Relaxed crystal structures

K2LiAlAs2 (P-4m2), relaxed in r2SCAN+rVV10:
{"group": "P-4m2", "cell": {"a": 4.297, "c": 7.712}, "sites": [["Al", "1a", 0, 0, 0], ["Li", "1b", 0.5, 0.5, 0], ["As", "2g", 0, 0.5, 0.186], ["K", "2g", 0, 0.5, 0.6468]]}

Cs2MgBeAs2 (Ibam), relaxed in r2SCAN+rVV10:
{"group": "Ibam", "cell": {"a": 6.176, "b": 17.221, "c": 6.187}, "sites": [["Cs", "8j", 0.2434, 0.1758, 0], ["Mg", "4a", 0, 0, 0.25], ["Be", "4b", 0.5, 0, 0.25], ["As", "8j", 0.2188, 0.4238, 0]]}

Cs2LiAlAsP (C2/m), relaxed in r2SCAN+rVV10:
{"group": "I2/m", "cell": {"a": 6.368, "b": 6.27, "c": 16.544, "beta": 90.24}, "sites": [["Cs", "4i", 0.2243, 0, 0.1753], ["Cs", "4i", 0.275, 0, 0.675], ["Li", "4g", 0, 0.2445, 0], ["Al", "4h", 0.5, 0.2429, 0], ["As", "4i", 0.2209, 0, 0.4196], ["P", "4i", 0.2813, 0, 0.9233]]}

Cs2LiAlAsP (Cmce), relaxed in r2SCAN+rVV10:
{"group": "Cmce", "cell": {"a": 12.346, "b": 16.97, "c": 6.253}, "sites": [["Cs", "8e", 0.25, 0.175, 0.25], ["Cs", "8f", 0, 0.177, 0.7109], ["Li", "8d", 0.3825, 0, 0], ["Al", "8d", 0.1261, 0, 0], ["As", "8e", 0.25, 0.9208, 0.25], ["P", "8f", 0, 0.0784, 0.2055]]}

Cs2LiAlAsP (P-1), relaxed in r2SCAN+rVV10:
{"group": "P-1", "cell": {"a": 6.633, "b": 8.603, "c": 7.345, "alpha": 106.11, "beta": 75.35, "gamma": 90.25}, "sites": [["Cs", "2i", 0.6917, 0.0347, 0.6645], ["Cs", "2i", 0.6974, 0.541, 0.6717], ["Li", "2i", 0.8844, 0.4005, 0.0594], ["Al", "2i", 0.1057, 0.1176, 0.9183], ["As", "2i", 0.8126, 0.17, 0.214], ["P", "2i", 0.2182, 0.3146, 0.7801]]}
